Relaxed structures from a DFT study of the fcc Rh(111) / 1 atomic plane of bcc Ta(110) / fcc Rh(111) junction

They can include metastable forms and reference structures, such as a clean host or a free molecule. Learned potentials proposed many of the starting structures, and made any amorphous part.

The stack (Rh110Ta9), relaxed in r2SCAN under constraints:
119
Lattice="4.6611 0 0 -2.3306 14.8112 0 0 0 35" pbc="T T F"
Rh 3.109 0 6.5
Rh 0.778 1.346 6.5
Rh 3.109 2.693 6.5
Rh 0.778 4.039 6.5
Rh 3.109 5.386 6.5
Rh 0.778 6.732 6.5
Rh 3.109 8.079 6.5
Rh 0.778 9.425 6.5
Rh -1.552 10.772 6.5
Rh 0.778 12.118 6.5
Rh -1.552 13.465 6.5
Rh 1.555 0 8.692
Rh 3.885 1.346 8.692
Rh 1.555 2.693 8.692
Rh 3.885 4.039 8.692
Rh 1.555 5.386 8.692
Rh -0.776 6.732 8.692
Rh 1.555 8.079 8.692
Rh -0.776 9.425 8.692
Rh 1.555 10.772 8.692
Rh -0.776 12.118 8.692
Rh 1.555 13.465 8.692
Rh 0.006 0.008 10.845
Rh 0.006 5.38 10.845
Rh 2.329 6.731 10.843
Rh -0.002 13.468 10.843
Rh 2.342 1.354 10.855
Rh 0.013 2.694 10.862
Rh 2.342 4.035 10.855
Rh -0.009 8.083 10.852
Rh 2.318 9.428 10.86
Rh -0.013 10.771 10.86
Rh 2.321 12.117 10.852
Rh 3.121 5.399 13.025
Rh 0.766 6.75 13.02
Rh 3.084 8.096 13.044
Rh 0.753 12.106 13.044
Rh -1.565 13.451 13.02
Rh 0.791 14.803 13.025
Rh 0.813 1.344 13.052
Rh 3.153 2.695 13.07
Rh 0.813 4.048 13.052
Rh 0.754 9.433 13.074
Rh -1.576 10.768 13.074
Rh 1.583 0.03 15.249
Rh 1.583 5.361 15.249
Rh -0.81 6.703 15.241
Rh 1.521 13.501 15.24
Rh 3.946 1.348 15.336
Rh 3.946 4.043 15.336
Rh 1.473 8.039 15.319
Rh -0.857 12.164 15.317
Rh 1.625 2.695 15.373
Rh -0.878 9.404 15.362
Rh 1.453 10.8 15.361
Ta 2.507 1.095 17.514
Ta 0.118 2.696 17.514
Ta 2.509 4.299 17.514
Ta 0.345 5.982 17.514
Ta 2.862 7.704 17.514
Ta 0.659 9.336 17.514
Ta -1.672 10.87 17.514
Ta 0.529 12.504 17.514
Ta -1.987 14.224 17.514
Rh 3.946 1.347 19.692
Rh 1.624 2.695 19.655
Rh 3.945 4.043 19.692
Rh 1.472 8.039 19.709
Rh -0.878 9.404 19.666
Rh 1.452 10.8 19.666
Rh -0.858 12.164 19.711
Rh 1.583 0.03 19.779
Rh 1.582 5.361 19.779
Rh -0.811 6.702 19.787
Rh 1.521 13.501 19.788
Rh 0.812 1.343 21.976
Rh 3.153 2.695 21.958
Rh 0.812 4.048 21.976
Rh 3.12 5.399 22.002
Rh 0.765 6.75 22.007
Rh 3.083 8.095 21.984
Rh 0.754 9.433 21.954
Rh -1.577 10.768 21.954
Rh 0.753 12.106 21.983
Rh -1.565 13.451 22.007
Rh 0.79 14.803 22.003
Rh 0.006 0.008 24.182
Rh 2.342 1.353 24.172
Rh 0.013 2.694 24.166
Rh 2.342 4.035 24.172
Rh 0.006 5.38 24.183
Rh 2.329 6.731 24.184
Rh -0.01 8.083 24.176
Rh 2.317 9.428 24.167
Rh -0.013 10.771 24.167
Rh 2.321 12.117 24.175
Rh -0.002 13.468 24.184
Rh 1.555 0 26.335
Rh 3.885 1.346 26.335
Rh 1.555 2.693 26.335
Rh 3.885 4.039 26.335
Rh 1.555 5.386 26.335
Rh -0.776 6.732 26.335
Rh 1.555 8.079 26.335
Rh -0.776 9.425 26.335
Rh 1.555 10.772 26.335
Rh -0.776 12.118 26.335
Rh 1.555 13.465 26.335
Rh 3.109 0 28.527
Rh 0.778 1.346 28.527
Rh 3.109 2.693 28.527
Rh 0.778 4.039 28.527
Rh 3.109 5.386 28.527
Rh 0.778 6.732 28.527
Rh 3.109 8.079 28.527
Rh 0.778 9.425 28.527
Rh -1.552 10.772 28.527
Rh 0.778 12.118 28.527
Rh -1.552 13.465 28.527

The stack (Rh110Ta9), relaxed in r2SCAN under constraints:
119
Lattice="4.6611 0 0 -2.3306 14.8112 0 0 0 35" pbc="T T F"
Rh 3.109 0 6.5
Rh 0.778 1.346 6.5
Rh 3.109 2.693 6.5
Rh 0.778 4.039 6.5
Rh 3.109 5.386 6.5
Rh 0.778 6.732 6.5
Rh 3.109 8.079 6.5
Rh 0.778 9.425 6.5
Rh -1.552 10.772 6.5
Rh 0.778 12.118 6.5
Rh -1.552 13.465 6.5
Rh 1.555 0 8.692
Rh 3.885 1.346 8.692
Rh 1.555 2.693 8.692
Rh 3.885 4.039 8.692
Rh 1.555 5.386 8.692
Rh -0.776 6.732 8.692
Rh 1.555 8.079 8.692
Rh -0.776 9.425 8.692
Rh 1.555 10.772 8.692
Rh -0.776 12.118 8.692
Rh 1.555 13.465 8.692
Rh 2.34 4.033 10.849
Rh 0.002 5.382 10.842
Rh 2.324 6.734 10.847
Rh 2.325 12.119 10.846
Rh 0.002 13.471 10.843
Rh 0.009 0.009 10.85
Rh 2.344 1.351 10.86
Rh 0.013 2.691 10.86
Rh -0.012 8.083 10.857
Rh 2.317 9.426 10.861
Rh -0.012 10.77 10.857
Rh 0.802 4.05 13.037
Rh 3.107 5.402 13.019
Rh 0.757 6.751 13.031
Rh 0.758 12.104 13.031
Rh -1.552 13.453 13.018
Rh 0.804 14.806 13.038
Rh 0.82 1.345 13.065
Rh 3.15 2.7 13.065
Rh 3.083 8.092 13.059
Rh 0.755 9.427 13.08
Rh -1.578 10.763 13.058
Rh 1.551 5.358 15.233
Rh 1.556 13.498 15.233
Rh 1.604 0.016 15.292
Rh 3.932 4.026 15.287
Rh -0.84 6.699 15.275
Rh 1.46 10.815 15.346
Rh -0.836 12.158 15.27
Rh 3.954 1.343 15.366
Rh 1.622 2.701 15.364
Rh 1.458 8.043 15.35
Rh -0.881 9.43 15.366
Ta 2.464 1.237 17.515
Ta 0.136 2.823 17.514
Ta 2.59 4.47 17.513
Ta 0.437 6.176 17.515
Ta 2.94 7.868 17.515
Ta 0.671 9.434 17.514
Ta -1.725 11.004 17.513
Ta 0.431 12.7 17.514
Ta -2.078 14.405 17.515
Rh 1.602 0.023 19.739
Rh 3.953 1.349 19.664
Rh 1.622 2.707 19.664
Rh 3.933 4.033 19.739
Rh 1.459 8.048 19.679
Rh -0.882 9.435 19.662
Rh 1.459 10.821 19.68
Rh 1.553 5.364 19.795
Rh -0.839 6.705 19.755
Rh -0.838 12.164 19.756
Rh 1.553 13.504 19.796
Rh 0.754 9.433 21.947
Rh 3.133 0.001 21.991
Rh 0.82 1.351 21.963
Rh 3.15 2.706 21.963
Rh 0.802 4.056 21.99
Rh 3.107 5.408 22.009
Rh 0.757 6.757 21.997
Rh 3.083 8.098 21.969
Rh -1.578 10.769 21.969
Rh 0.757 12.11 21.997
Rh -1.554 13.459 22.01
Rh 0.009 0.015 24.178
Rh 2.343 1.357 24.168
Rh 0.013 2.697 24.168
Rh 2.34 4.039 24.178
Rh 0.002 5.388 24.185
Rh 2.324 6.74 24.181
Rh -0.012 8.089 24.171
Rh 2.317 9.432 24.167
Rh -0.012 10.776 24.171
Rh 2.324 12.125 24.181
Rh 0.002 13.477 24.185
Rh 1.555 0.006 26.335
Rh 3.885 1.352 26.335
Rh 1.555 2.699 26.335
Rh 3.885 4.045 26.335
Rh 1.555 5.392 26.335
Rh -0.776 6.738 26.335
Rh 1.555 8.085 26.335
Rh -0.776 9.431 26.335
Rh 1.555 10.778 26.335
Rh -0.776 12.124 26.335
Rh 1.555 13.471 26.335
Rh 3.109 0.006 28.527
Rh 0.778 1.352 28.527
Rh 3.109 2.699 28.527
Rh 0.778 4.045 28.527
Rh 3.109 5.392 28.527
Rh 0.778 6.738 28.527
Rh 3.109 8.085 28.527
Rh 0.778 9.431 28.527
Rh -1.553 10.778 28.527
Rh 0.778 12.124 28.527
Rh -1.553 13.471 28.527

The stack (Rh110Ta9), relaxed in r2SCAN under constraints:
119
Lattice="4.6611 0 0 -2.3306 14.8112 0 0 0 35" pbc="T T F"
Rh 3.109 0 6.5
Rh 0.778 1.346 6.5
Rh 3.109 2.693 6.5
Rh 0.778 4.039 6.5
Rh 3.109 5.386 6.5
Rh 0.778 6.732 6.5
Rh 3.109 8.079 6.5
Rh 0.778 9.425 6.5
Rh -1.552 10.772 6.5
Rh 0.778 12.118 6.5
Rh -1.552 13.465 6.5
Rh 1.555 0 8.692
Rh 3.885 1.346 8.692
Rh 1.555 2.693 8.692
Rh 3.885 4.039 8.692
Rh 1.555 5.386 8.692
Rh -0.776 6.732 8.692
Rh 1.555 8.079 8.692
Rh -0.776 9.425 8.692
Rh 1.555 10.772 8.692
Rh -0.776 12.118 8.692
Rh 1.555 13.465 8.692
Rh 4.651 -0.001 10.85
Rh 2.328 1.351 10.843
Rh 0.006 2.702 10.847
Rh 0.007 8.073 10.844
Rh 2.329 9.425 10.844
Rh 2.342 4.047 10.857
Rh 0.014 5.387 10.862
Rh 2.343 6.727 10.854
Rh -0.009 10.776 10.853
Rh 2.318 12.121 10.86
Rh -0.013 13.464 10.86
Rh 0.765 1.332 13.019
Rh 3.124 2.686 13.027
Rh 3.121 8.092 13.022
Rh 0.768 9.442 13.024
Rh -1.575 10.788 13.048
Rh 0.75 14.796 13.039
Rh 0.815 4.039 13.055
Rh 3.153 5.393 13.071
Rh 0.811 6.741 13.05
Rh 0.755 12.125 13.077
Rh -1.579 13.46 13.068
Rh 3.846 1.376 15.233
Rh 1.58 2.72 15.247
Rh -0.808 9.392 15.24
Rh 1.466 0.04 15.313
Rh 3.947 4.04 15.343
Rh -0.712 6.731 15.336
Rh 1.588 8.049 15.253
Rh 1.472 10.732 15.32
Rh 1.625 5.395 15.376
Rh -0.881 12.11 15.363
Rh 1.448 13.499 15.369
Ta 2.784 0.451 17.529
Ta 0.277 2.165 17.49
Ta 2.476 3.818 17.5
Ta 0.133 5.402 17.524
Ta 2.569 7.036 17.541
Ta 0.411 8.741 17.507
Ta 2.916 10.443 17.496
Ta 0.663 12.025 17.513
Ta -1.716 13.582 17.53
Rh 1.614 2.554 19.713
Rh 3.955 3.881 19.655
Rh 1.62 5.238 19.671
Rh -0.858 9.243 19.735
Rh 1.45 10.587 19.665
Rh -0.883 11.969 19.662
Rh 1.465 13.356 19.696
Rh 3.905 1.232 19.788
Rh -0.74 6.564 19.761
Rh 1.531 7.903 19.802
Rh -0.822 14.7 19.775
Rh 0.755 11.966 21.949
Rh 0.785 1.184 22.01
Rh 3.137 2.536 21.986
Rh 0.821 3.884 21.96
Rh 3.149 5.238 21.967
Rh 0.799 6.591 21.995
Rh 3.101 7.944 22.009
Rh 0.751 9.293 21.996
Rh -1.58 10.631 21.968
Rh -1.575 13.302 21.973
Rh 0.764 14.646 21.999
Rh 2.335 1.201 24.185
Rh 0.011 2.549 24.177
Rh 2.344 3.89 24.167
Rh 0.012 5.23 24.169
Rh 2.339 6.573 24.18
Rh 0 7.923 24.185
Rh 2.322 9.275 24.181
Rh -0.013 10.624 24.17
Rh 2.317 11.967 24.167
Rh -0.01 13.311 24.173
Rh 2.327 14.66 24.182
Rh 3.885 1.194 26.335
Rh 1.555 2.541 26.335
Rh 3.885 3.887 26.335
Rh 1.555 5.234 26.335
Rh -0.776 6.58 26.335
Rh 1.555 7.927 26.335
Rh -0.776 9.273 26.335
Rh 1.555 10.62 26.335
Rh -0.776 11.966 26.335
Rh 1.555 13.313 26.335
Rh -0.776 14.659 26.335
Rh 0.778 1.194 28.528
Rh 3.109 2.541 28.528
Rh 0.778 3.887 28.528
Rh 3.109 5.234 28.528
Rh 0.778 6.58 28.528
Rh 3.109 7.927 28.528
Rh 0.778 9.273 28.528
Rh -1.552 10.62 28.528
Rh 0.778 11.966 28.528
Rh -1.552 13.313 28.528
Rh 0.778 14.659 28.528

The stack (Rh110Ta9), relaxed in r2SCAN under constraints:
119
Lattice="4.6611 0 0 -2.3306 14.8112 0 0 0 35" pbc="T T F"
Rh 3.109 0 6.5
Rh 0.778 1.346 6.5
Rh 3.109 2.693 6.5
Rh 0.778 4.039 6.5
Rh 3.109 5.386 6.5
Rh 0.778 6.732 6.5
Rh 3.109 8.079 6.5
Rh 0.778 9.425 6.5
Rh -1.552 10.772 6.5
Rh 0.778 12.118 6.5
Rh -1.552 13.465 6.5
Rh 1.555 0 8.692
Rh 3.885 1.346 8.692
Rh 1.555 2.693 8.692
Rh 3.885 4.039 8.692
Rh 1.555 5.386 8.692
Rh -0.776 6.732 8.692
Rh 1.555 8.079 8.692
Rh -0.776 9.425 8.692
Rh 1.555 10.772 8.692
Rh -0.776 12.118 8.692
Rh 1.555 13.465 8.692
Rh 4.655 0.002 10.846
Rh -0.004 5.389 10.847
Rh 2.331 6.741 10.841
Rh -0.001 8.088 10.846
Rh 2.328 12.113 10.845
Rh -0.001 13.461 10.84
Rh 2.319 1.351 10.862
Rh -0.014 2.695 10.869
Rh 2.32 4.04 10.863
Rh 2.326 9.43 10.853
Rh -0.006 10.771 10.853
Rh 3.086 0.002 13.021
Rh 3.09 5.392 13.024
Rh 0.79 6.747 13.015
Rh 3.143 8.093 13.037
Rh 0.805 12.11 13.036
Rh -1.549 13.459 13.013
Rh 0.738 1.347 13.059
Rh 3.059 2.694 13.084
Rh 0.739 4.043 13.058
Rh 0.812 9.43 13.066
Rh -1.521 10.771 13.069
Rh 2.375 6.701 15.244
Rh 0.026 13.508 15.231
Rh 4.617 0.037 15.27
Rh -0.025 5.355 15.257
Rh 0.094 8.034 15.322
Rh 2.416 12.167 15.308
Rh 2.26 1.346 15.38
Rh -0.072 2.69 15.409
Rh 2.269 4.043 15.364
Rh 2.446 9.396 15.369
Rh 0.113 10.792 15.362
Ta 3.74 4.284 17.529
Ta 1.251 5.954 17.502
Ta 3.403 7.669 17.527
Ta 0.927 9.326 17.508
Ta -1.432 10.888 17.487
Ta 0.989 12.5 17.48
Ta -1.163 14.201 17.513
Ta 3.683 1.102 17.557
Ta 1.445 2.717 17.553
Rh 0.076 10.907 19.645
Rh 2.258 1.432 19.732
Rh -0.1 2.807 19.681
Rh 2.23 4.201 19.677
Rh -0.079 5.556 19.726
Rh 2.396 9.55 19.682
Rh 2.402 12.249 19.671
Rh 4.645 0.09 19.803
Rh 2.299 6.891 19.791
Rh 0.032 8.235 19.773
Rh 0.046 13.563 19.766
Rh 1.552 0.14 22.013
Rh 3.869 1.488 21.991
Rh 1.538 2.827 21.963
Rh 3.865 4.163 21.967
Rh 1.533 5.501 21.993
Rh -0.784 6.848 22.01
Rh 1.573 8.2 22
Rh -0.736 9.551 21.97
Rh 1.603 10.903 21.952
Rh -0.737 12.252 21.972
Rh 1.574 13.6 22.005
Rh 3.113 0.125 24.188
Rh 0.775 1.476 24.18
Rh 3.101 2.822 24.173
Rh 0.77 4.166 24.173
Rh 3.103 5.513 24.181
Rh 0.78 6.864 24.187
Rh 3.118 8.215 24.183
Rh 0.793 9.56 24.171
Rh -1.535 10.9 24.165
Rh 0.794 12.239 24.174
Rh -1.541 13.584 24.186
Rh 0.007 0.126 26.338
Rh 2.338 1.473 26.338
Rh 0.007 2.819 26.338
Rh 2.338 4.166 26.338
Rh 0.007 5.512 26.338
Rh 2.338 6.859 26.338
Rh 0.007 8.205 26.338
Rh 2.338 9.552 26.338
Rh 0.007 10.898 26.338
Rh 2.338 12.245 26.338
Rh 0.007 13.591 26.338
Rh 1.561 0.126 28.53
Rh 3.892 1.473 28.53
Rh 1.561 2.819 28.53
Rh 3.892 4.166 28.53
Rh 1.561 5.512 28.53
Rh -0.769 6.859 28.53
Rh 1.561 8.205 28.53
Rh -0.769 9.552 28.53
Rh 1.561 10.898 28.53
Rh -0.769 12.245 28.53
Rh 1.561 13.591 28.53

The stack (Rh110Ta9), relaxed in r2SCAN under constraints:
119
Lattice="4.6611 0 0 -2.3306 14.8112 0 0 0 35" pbc="T T F"
Rh 2.276 1.327 6.5
Rh -0.055 2.674 6.5
Rh 2.276 4.02 6.5
Rh -0.055 5.367 6.5
Rh 2.276 6.713 6.5
Rh -0.055 8.059 6.5
Rh 2.276 9.406 6.5
Rh -0.055 10.752 6.5
Rh 2.276 12.099 6.5
Rh -0.055 13.445 6.5
Rh 2.276 14.792 6.5
Rh 0.722 1.327 8.692
Rh 3.052 2.674 8.692
Rh 0.722 4.02 8.692
Rh 3.052 5.367 8.692
Rh 0.722 6.713 8.692
Rh 3.052 8.059 8.692
Rh 0.722 9.406 8.692
Rh -1.609 10.752 8.692
Rh 0.722 12.099 8.692
Rh -1.609 13.445 8.692
Rh 0.722 14.792 8.692
Rh 3.825 4.015 10.845
Rh 1.495 5.363 10.84
Rh -0.84 6.715 10.847
Rh -0.837 12.102 10.847
Rh 1.498 13.454 10.841
Rh -0.834 14.801 10.847
Rh 3.823 1.332 10.853
Rh 1.491 2.672 10.853
Rh 1.485 8.064 10.863
Rh -0.847 9.408 10.869
Rh 1.487 10.752 10.863
Rh 2.3 4.012 13.035
Rh -0.055 5.363 13.012
Rh 2.251 6.716 13.023
Rh 2.258 12.105 13.023
Rh -0.041 13.461 13.017
Rh 2.311 14.806 13.038
Rh 2.31 1.331 13.067
Rh -0.024 2.672 13.068
Rh -0.096 8.059 13.062
Rh 2.226 9.406 13.084
Rh -0.093 10.755 13.056
Rh 1.514 5.413 15.226
Rh 1.548 13.415 15.247
Rh 3.909 4.07 15.3
Rh -0.885 6.75 15.279
Rh -0.853 12.068 15.252
Rh -0.736 14.747 15.328
Rh 3.946 1.297 15.371
Rh 1.612 2.695 15.36
Rh 1.423 8.059 15.389
Rh -0.907 9.403 15.409
Rh 1.437 10.755 15.359
Ta 2.423 1.241 17.509
Ta 0.059 2.804 17.478
Ta 2.482 4.419 17.468
Ta 0.335 6.128 17.517
Ta 2.907 11.013 17.524
Ta 0.424 12.675 17.498
Ta -2.086 14.391 17.535
Ta 2.849 7.835 17.565
Ta 0.611 9.45 17.555
Rh 1.577 2.85 19.623
Rh 3.908 4.193 19.644
Rh 3.894 1.497 19.674
Rh 1.421 8.182 19.732
Rh -0.942 9.558 19.673
Rh 1.385 10.955 19.662
Rh -0.925 12.316 19.705
Rh 1.524 0.184 19.781
Rh 1.554 5.502 19.755
Rh -0.845 6.84 19.807
Rh 1.452 13.648 19.786
Rh 3.105 2.846 21.949
Rh 3.073 0.147 22.009
Rh 0.763 1.496 21.976
Rh 0.766 4.192 21.971
Rh 3.08 5.536 22.01
Rh 0.725 6.889 22.021
Rh 3.03 8.24 21.998
Rh 0.694 9.579 21.965
Rh -1.64 10.921 21.966
Rh 0.69 12.257 21.995
Rh -1.62 13.602 22.016
Rh 1.507 0.15 24.186
Rh 3.844 1.499 24.17
Rh 1.517 2.844 24.163
Rh 3.846 4.187 24.17
Rh 1.51 5.536 24.186
Rh -0.825 6.889 24.193
Rh 1.506 8.237 24.188
Rh -0.821 9.579 24.18
Rh 1.508 10.92 24.179
Rh -0.827 12.262 24.186
Rh 1.502 13.609 24.191
Rh 4.609 0.152 26.34
Rh 2.279 1.499 26.34
Rh -0.052 2.845 26.34
Rh 2.279 4.192 26.34
Rh -0.052 5.538 26.34
Rh 2.279 6.885 26.34
Rh -0.052 8.231 26.34
Rh 2.279 9.578 26.34
Rh -0.052 10.924 26.34
Rh 2.279 12.271 26.34
Rh -0.052 13.617 26.34
Rh 3.055 0.152 28.532
Rh 0.725 1.499 28.532
Rh 3.055 2.845 28.532
Rh 0.725 4.192 28.532
Rh 3.055 5.538 28.532
Rh 0.725 6.885 28.532
Rh 3.055 8.231 28.532
Rh 0.725 9.578 28.532
Rh -1.606 10.924 28.532
Rh 0.725 12.271 28.532
Rh -1.606 13.617 28.532

The stack (Rh110Ta9), relaxed in r2SCAN under constraints:
119
Lattice="4.6611 0 0 -2.3306 14.8112 0 0 0 35" pbc="T T F"
Rh 3.109 0 6.5
Rh 0.778 1.346 6.5
Rh 3.109 2.693 6.5
Rh 0.778 4.039 6.5
Rh 3.109 5.386 6.5
Rh 0.778 6.732 6.5
Rh 3.109 8.079 6.5
Rh 0.778 9.425 6.5
Rh -1.552 10.772 6.5
Rh 0.778 12.118 6.5
Rh -1.552 13.465 6.5
Rh 1.555 0 8.692
Rh 3.885 1.346 8.692
Rh 1.555 2.693 8.692
Rh 3.885 4.039 8.692
Rh 1.555 5.386 8.692
Rh -0.776 6.732 8.692
Rh 1.555 8.079 8.692
Rh -0.776 9.425 8.692
Rh 1.555 10.772 8.692
Rh -0.776 12.118 8.692
Rh 1.555 13.465 8.692
Rh 2.338 4.031 10.848
Rh 0.001 5.381 10.841
Rh 2.323 6.733 10.846
Rh 2.327 12.122 10.843
Rh 0.004 13.474 10.844
Rh 0.01 0.01 10.855
Rh 2.344 1.35 10.865
Rh 0.012 2.689 10.861
Rh -0.012 8.081 10.854
Rh 2.318 9.426 10.856
Rh -0.01 10.772 10.851
Rh 0.796 4.048 13.036
Rh 3.103 5.399 13.017
Rh 0.755 6.748 13.03
Rh -1.577 10.763 13.043
Rh 0.763 12.108 13.021
Rh -1.546 13.459 13.022
Rh 0.82 1.347 13.076
Rh 3.146 2.699 13.067
Rh 3.084 8.089 13.055
Rh 0.755 9.425 13.066
Rh 0.807 14.81 13.052
Rh 1.54 5.358 15.233
Rh -0.822 12.156 15.242
Rh 1.574 13.498 15.247
Rh 1.612 0.004 15.338
Rh 3.927 4.021 15.284
Rh -0.848 6.697 15.276
Rh 1.452 8.05 15.339
Rh -0.884 9.44 15.35
Rh 1.464 10.815 15.314
Rh 3.954 1.344 15.385
Rh 1.62 2.704 15.369
Ta 2.44 1.299 17.542
Ta 0.139 2.868 17.538
Ta 2.618 4.532 17.521
Ta 0.467 6.244 17.507
Ta 2.948 7.911 17.49
Ta 0.649 9.48 17.486
Ta 2.891 11.092 17.493
Ta 0.381 12.794 17.514
Ta -2.129 14.498 17.535
Rh -0.865 9.44 19.643
Rh 3.973 1.342 19.679
Rh 1.637 2.733 19.688
Rh -0.837 6.763 19.746
Rh 1.469 8.08 19.66
Rh 1.477 10.78 19.688
Rh -0.706 14.78 19.715
Rh 3.937 4.087 19.751
Rh 1.551 5.426 19.795
Rh -0.817 12.097 19.781
Rh 1.579 13.439 19.787
Rh 0.005 0.021 21.986
Rh 2.334 1.359 21.962
Rh 0.005 2.695 21.973
Rh 2.334 4.035 21.997
Rh -0.013 5.384 22.011
Rh 2.293 6.735 21.992
Rh -0.056 8.084 21.962
Rh 2.269 9.437 21.951
Rh -0.049 10.785 21.976
Rh 2.304 12.136 22.005
Rh -0.004 13.487 22.008
Rh 3.1 0.012 24.178
Rh 0.772 1.358 24.172
Rh 3.101 2.702 24.174
Rh 0.766 4.05 24.182
Rh 3.089 5.402 24.187
Rh 0.751 6.752 24.18
Rh 3.077 8.095 24.168
Rh 0.746 9.434 24.163
Rh -1.582 10.774 24.173
Rh 0.755 12.121 24.184
Rh -1.568 13.473 24.186
Rh 1.534 0.012 26.336
Rh 3.865 1.359 26.336
Rh 1.534 2.705 26.336
Rh 3.865 4.052 26.336
Rh 1.534 5.398 26.336
Rh -0.796 6.745 26.336
Rh 1.534 8.091 26.336
Rh -0.796 9.438 26.336
Rh 1.534 10.784 26.336
Rh -0.796 12.13 26.336
Rh 1.534 13.477 26.336
Rh 4.641 0.012 28.528
Rh 2.311 1.359 28.528
Rh -0.02 2.705 28.528
Rh 2.311 4.052 28.528
Rh -0.02 5.398 28.528
Rh 2.311 6.745 28.528
Rh -0.02 8.091 28.528
Rh 2.311 9.438 28.528
Rh -0.02 10.784 28.528
Rh 2.311 12.13 28.528
Rh -0.02 13.477 28.528

The stack (Rh108Ta9), relaxed in r2SCAN under constraints:
117
Lattice="4.6611 0 0 -2.3306 14.8112 0 0 0 35" pbc="T T F"
Rh 3.109 0 6.5
Rh 0.778 1.346 6.5
Rh 3.109 2.693 6.5
Rh 0.778 4.039 6.5
Rh 3.109 5.386 6.5
Rh 0.778 6.732 6.5
Rh 3.109 8.079 6.5
Rh 0.778 9.425 6.5
Rh -1.552 10.772 6.5
Rh 0.778 12.118 6.5
Rh -1.552 13.465 6.5
Rh 1.555 0 8.692
Rh 3.885 1.346 8.692
Rh 1.555 2.693 8.692
Rh 3.885 4.039 8.692
Rh 1.555 5.386 8.692
Rh -0.776 6.732 8.692
Rh 1.555 8.079 8.692
Rh -0.776 9.425 8.692
Rh 1.555 10.772 8.692
Rh -0.776 12.118 8.692
Rh 1.555 13.465 8.692
Rh 4.651 -0.001 10.848
Rh 2.323 1.344 10.846
Rh -0.004 2.689 10.848
Rh 2.327 9.431 10.85
Rh -0.007 10.777 10.847
Rh 2.321 12.122 10.849
Rh -0.012 13.466 10.848
Rh 2.332 4.036 10.854
Rh 0.004 5.385 10.86
Rh 2.335 6.734 10.86
Rh 0.002 8.083 10.856
Rh 3.045 0.01 13.037
Rh 0.743 1.358 13.037
Rh 3.095 2.702 13.043
Rh 0.788 4.047 13.048
Rh 3.119 8.083 13.048
Rh 0.765 9.428 13.043
Rh -1.587 10.771 13.038
Rh 0.716 12.12 13.036
Rh -1.632 13.471 13.047
Rh 3.138 5.392 13.061
Rh 0.808 6.738 13.062
Rh 4.33 0.35 15.298
Rh 1.921 1.992 15.324
Rh -0.482 3.603 15.32
Rh 1.788 5.233 15.295
Rh -0.546 6.873 15.292
Rh 1.843 8.508 15.317
Rh -0.413 10.126 15.325
Rh 1.994 11.763 15.3
Rh -0.289 13.459 15.281
Ta 2.018 0.3 17.209
Ta -0.564 5.248 17.244
Ta 1.764 6.865 17.241
Ta -0.319 11.811 17.218
Ta 2.052 13.462 17.17
Ta 4.258 1.96 17.281
Ta 1.829 3.614 17.277
Ta -0.508 8.496 17.269
Ta 1.919 10.151 17.281
Rh 0.69 13.481 19.336
Rh 0.69 0.008 19.374
Rh 3.155 4.02 19.437
Rh 0.844 5.384 19.39
Rh 3.176 6.762 19.387
Rh 0.829 8.129 19.428
Rh -1.639 12.146 19.383
Rh 3.046 1.326 19.471
Rh 0.774 2.674 19.499
Rh 3.113 9.475 19.491
Rh 0.722 10.825 19.478
Rh 3.81 0.015 21.689
Rh 1.495 1.367 21.711
Rh 3.847 2.718 21.715
Rh 1.535 4.068 21.705
Rh -0.79 5.408 21.686
Rh 1.541 6.743 21.685
Rh -0.794 8.081 21.703
Rh 1.52 9.43 21.713
Rh -0.832 10.78 21.711
Rh 1.481 12.132 21.691
Rh -0.857 13.479 21.673
Rh 2.275 0.01 23.887
Rh -0.049 1.355 23.895
Rh 2.289 2.705 23.897
Rh -0.034 4.055 23.893
Rh 2.302 5.403 23.887
Rh -0.029 6.749 23.887
Rh 2.298 8.097 23.892
Rh -0.04 9.447 23.897
Rh 2.282 10.797 23.896
Rh -0.055 12.142 23.888
Rh 2.273 13.482 23.882
Rh 0.735 0.018 26.049
Rh 3.066 1.364 26.049
Rh 0.735 2.711 26.049
Rh 3.066 4.057 26.049
Rh 0.735 5.404 26.049
Rh 3.066 6.75 26.049
Rh 0.735 8.097 26.049
Rh 3.066 9.443 26.049
Rh 0.735 10.79 26.049
Rh -1.595 12.136 26.049
Rh 0.735 13.483 26.049
Rh 3.842 0.018 28.241
Rh 1.512 1.364 28.241
Rh 3.842 2.711 28.241
Rh 1.512 4.057 28.241
Rh -0.819 5.404 28.241
Rh 1.512 6.75 28.241
Rh -0.819 8.097 28.241
Rh 1.512 9.443 28.241
Rh -0.819 10.79 28.241
Rh 1.512 12.136 28.241
Rh -0.819 13.483 28.241
